Relaxed surfaces of CeTh7O16 (Fmmm)

Miller indices refer to the conventional cell with roughly a = 7.9 Å, b = 11.2 Å, c = 15.8 Å. A slab's termination, or an adsorbate's site, needn't be the most stable one. Unless it was free, the lattice is the bulk crystal's, which may come from another functional.

A (110) slab with H2O added as an adsorbate (3 Ce, 2 H, 49 O and 21 Th atoms), relaxed in r2SCAN with the first 24 atoms held:
75
Lattice="6.8375 0 0 0 15.789 0 0 0 23.7279" pbc="T T F"
O 2.262 0.001 6.661
O 5.698 1.967 6.659
O 2.276 3.958 6.661
O 5.666 5.974 6.675
O 2.312 7.894 6.675
O 5.669 9.814 6.674
O 2.281 11.831 6.657
O 5.7 13.823 6.657
Th 4.557 0 7.425
Th 1.13 1.971 7.424
Th 4.55 3.967 7.414
Th 1.145 5.938 7.414
Ce 4.567 7.895 7.448
Th 1.143 9.852 7.412
Th 4.548 11.823 7.412
Th 1.129 13.819 7.423
O 3.413 1.975 8.236
O 6.828 3.958 8.227
O 3.419 5.936 8.238
O 6.833 7.894 8.235
O 3.421 9.854 8.236
O 6.831 11.833 8.224
O 3.414 13.814 8.234
O 6.832 0 8.283
O 4.579 0.003 9.801
O 1.123 1.956 9.796
O 4.56 3.949 9.785
O 1.131 5.921 9.789
O 4.558 7.893 9.793
O 1.133 9.869 9.78
O 4.552 11.841 9.779
O 1.126 13.831 9.794
Ce 0 -0.001 10.611
Th 3.418 1.971 10.612
Th 0.005 3.94 10.622
Th 3.407 5.922 10.623
Th 6.827 7.897 10.612
Th 3.412 9.858 10.609
Th 6.832 11.852 10.61
Th 3.418 13.824 10.608
O 2.267 0.001 11.423
O 5.714 1.972 11.443
O 2.286 3.936 11.423
O 2.266 7.897 11.439
O 5.687 9.878 11.44
O 2.273 11.842 11.438
O 5.703 13.824 11.423
O 5.678 5.915 11.456
O 0.002 15.772 12.928
O 3.426 1.977 13.002
O 0.04 3.986 13.028
O 3.369 5.925 13.021
O 6.811 7.906 12.979
O 3.407 9.861 12.99
O 6.835 11.832 13
O 3.421 13.807 12.987
Th 5.716 1.967 13.802
Th 5.672 5.95 13.818
Ce 2.253 7.918 13.78
Th 5.679 9.857 13.811
Th 2.281 11.826 13.811
Th 5.702 13.816 13.798
Th 2.278 15.775 13.795
Th 2.304 3.918 13.853
O 1.136 1.925 14.536
O 4.583 3.949 14.566
O 1.103 6.101 14.649
O 4.502 7.901 14.563
O 1.157 9.821 14.552
O 4.549 11.831 14.571
O 1.137 13.817 14.567
O 4.581 15.782 14.559
H 1.637 5.356 16.014
O 2.018 4.516 16.416
H 2.812 4.744 16.908

A (110) slab with H2O added as an adsorbate (3 Ce, 2 H, 49 O and 21 Th atoms), relaxed in r2SCAN with the first 24 atoms held:
75
Lattice="6.8375 0 0 0 15.789 0 0 0 23.7279" pbc="T T F"
O 2.262 0.001 6.661
O 5.698 1.967 6.659
O 2.276 3.958 6.661
O 5.666 5.974 6.675
O 2.312 7.894 6.675
O 5.669 9.814 6.674
O 2.281 11.831 6.657
O 5.7 13.823 6.657
Th 4.557 0 7.425
Th 1.13 1.971 7.424
Th 4.55 3.967 7.414
Th 1.145 5.938 7.414
Ce 4.567 7.895 7.448
Th 1.143 9.852 7.412
Th 4.548 11.823 7.412
Th 1.129 13.819 7.423
O 3.413 1.975 8.236
O 6.828 3.958 8.227
O 3.419 5.936 8.238
O 6.833 7.894 8.235
O 3.421 9.854 8.236
O 6.831 11.833 8.224
O 3.414 13.814 8.234
O 6.832 0 8.283
O 4.571 0.003 9.799
O 1.128 1.956 9.797
O 4.554 3.947 9.784
O 1.134 5.92 9.779
O 4.557 7.896 9.79
O 1.134 9.873 9.783
O 4.549 11.842 9.792
O 1.133 13.831 9.796
Th 3.417 1.966 10.611
Th 6.835 3.938 10.61
Th 3.413 5.93 10.611
Th 6.831 7.895 10.612
Th 3.409 9.857 10.611
Th 6.828 11.86 10.621
Th 3.424 13.823 10.621
Ce 6.834 15.782 10.612
O 5.712 1.958 11.43
O 2.273 3.953 11.436
O 5.691 5.917 11.442
O 2.262 7.891 11.435
O 5.693 9.871 11.443
O 5.72 13.851 11.407
O 2.272 15.78 11.438
O 2.259 11.844 11.452
O 0.011 0 12.959
O 3.419 1.996 12.981
O 0.002 3.965 13.001
O 3.407 5.936 12.989
O 6.824 7.888 12.993
O 3.4 9.845 12.979
O 6.791 11.848 13.03
O 3.462 13.784 13.012
Th 2.291 0.007 13.801
Th 5.706 1.986 13.798
Th 2.284 3.967 13.811
Th 5.684 5.935 13.813
Ce 2.26 7.887 13.78
Th 5.671 9.833 13.813
Th 2.268 11.81 13.818
Th 5.726 13.867 13.841
O 4.569 0.043 14.532
O 1.145 1.975 14.566
O 4.555 3.966 14.572
O 1.163 5.982 14.555
O 4.504 7.886 14.556
O 1.147 9.814 14.556
O 1.17 13.83 14.564
O 4.481 11.719 14.679
H 5.056 12.475 16.044
O 5.477 13.305 16.42
H 6.285 13.062 16.88

A (110) slab with H2O added as an adsorbate (3 Ce, 2 H, 49 O and 21 Th atoms), relaxed in r2SCAN with the first 24 atoms held:
75
Lattice="6.8375 0 0 0 15.789 0 0 0 23.7279" pbc="T T F"
O 2.262 0.001 6.661
O 5.698 1.967 6.659
O 2.276 3.958 6.661
O 5.666 5.974 6.675
O 2.312 7.894 6.675
O 5.669 9.814 6.674
O 2.281 11.831 6.657
O 5.7 13.823 6.657
Th 4.557 0 7.425
Th 1.13 1.971 7.424
Th 4.55 3.967 7.414
Th 1.145 5.938 7.414
Ce 4.567 7.895 7.448
Th 1.143 9.852 7.412
Th 4.548 11.823 7.412
Th 1.129 13.819 7.423
O 3.413 1.975 8.236
O 6.828 3.958 8.227
O 3.419 5.936 8.238
O 6.833 7.894 8.235
O 3.421 9.854 8.236
O 6.831 11.833 8.224
O 3.414 13.814 8.234
O 6.832 0 8.283
O 4.586 0.006 9.8
O 1.119 1.953 9.797
O 4.568 3.953 9.784
O 1.118 5.928 9.803
O 4.558 7.892 9.792
O 1.132 9.867 9.777
O 4.554 11.837 9.771
O 1.127 13.83 9.787
Th 3.419 1.979 10.613
Th 0.014 3.941 10.639
Th 3.389 5.912 10.632
Th 6.819 7.896 10.618
Th 3.414 9.862 10.594
Th 6.836 11.854 10.603
Th 3.423 13.826 10.599
Ce 0.005 15.786 10.603
O 2.298 3.926 11.389
O 2.273 7.915 11.439
O 5.691 9.875 11.442
O 2.276 11.848 11.426
O 5.702 13.812 11.412
O 2.273 15.783 11.412
O 5.724 1.987 11.454
O 5.631 5.915 11.481
O 0.003 15.745 12.903
O 3.426 1.948 13.011
O 6.828 7.894 12.983
O 3.412 9.884 12.977
O 0.006 11.83 12.993
O 3.43 13.799 12.98
O 0.083 4.034 13.058
O 3.279 5.941 13.084
Th 5.731 1.95 13.8
Th 5.589 5.942 13.824
Ce 2.275 8.003 13.766
Th 5.691 9.869 13.801
Th 2.291 11.847 13.801
Th 5.71 13.814 13.79
Th 2.285 15.755 13.785
Th 2.319 3.847 13.934
O 1.121 1.843 14.523
O 4.633 3.922 14.503
O 4.469 7.941 14.529
O 1.177 9.842 14.538
O 4.563 11.827 14.566
O 1.146 13.805 14.566
O 4.599 15.765 14.557
O 0.916 6.312 14.885
H 1.273 5.776 15.636
O 2.055 4.371 16.12
H 2.362 4.132 16.994

A (110) slab (3 Ce, 48 O and 21 Th atoms), relaxed in r2SCAN with the first 24 atoms held:
72
Lattice="6.8375 0 0 0 15.789 0 0 0 23.7279" pbc="T T F"
O 2.262 0.001 6.661
O 5.698 1.967 6.659
O 2.276 3.958 6.661
O 5.666 5.974 6.675
O 2.312 7.894 6.675
O 5.669 9.814 6.674
O 2.281 11.831 6.657
O 5.7 13.823 6.657
Th 4.557 0 7.425
Th 1.13 1.971 7.424
Th 4.55 3.967 7.414
Th 1.145 5.938 7.414
Ce 4.567 7.895 7.448
Th 1.143 9.852 7.412
Th 4.548 11.823 7.412
Th 1.129 13.819 7.423
O 3.413 1.975 8.236
O 6.828 3.958 8.227
O 3.419 5.936 8.238
O 6.833 7.894 8.235
O 3.421 9.854 8.236
O 6.831 11.833 8.224
O 3.414 13.814 8.234
O 6.832 0 8.283
O 4.573 0 9.8
O 1.125 1.96 9.796
O 4.553 3.949 9.786
O 1.136 5.919 9.783
O 4.56 7.895 9.791
O 1.136 9.871 9.781
O 4.554 11.841 9.784
O 1.126 13.829 9.795
Ce 6.835 0 10.613
Th 3.416 1.966 10.613
Th 6.833 3.938 10.614
Th 3.415 5.932 10.615
Th 6.834 7.895 10.616
Th 3.415 9.858 10.613
Th 6.834 11.851 10.613
Th 3.416 13.824 10.612
O 2.259 0 11.424
O 5.706 1.96 11.43
O 2.276 3.948 11.444
O 5.694 5.919 11.445
O 2.267 7.895 11.438
O 5.694 9.872 11.444
O 2.276 11.841 11.442
O 5.707 13.829 11.429
O 0.002 0 12.941
O 3.419 1.975 12.99
O 6.836 3.958 13.004
O 3.41 5.937 12.992
O 6.826 7.895 12.995
O 3.411 9.855 12.99
O -0.001 11.832 13.002
O 3.419 13.813 12.99
Th 2.272 -0.001 13.8
Th 5.7 1.971 13.802
Th 2.282 3.965 13.814
Th 5.686 5.937 13.815
Ce 2.267 7.893 13.784
Th 5.685 9.852 13.814
Th 2.282 11.822 13.812
Th 5.7 13.817 13.802
O 4.572 0 14.563
O 1.134 1.965 14.566
O 4.549 3.957 14.569
O 1.162 5.978 14.552
O 4.511 7.896 14.556
O 1.162 9.814 14.552
O 4.551 11.833 14.569
O 1.133 13.824 14.566
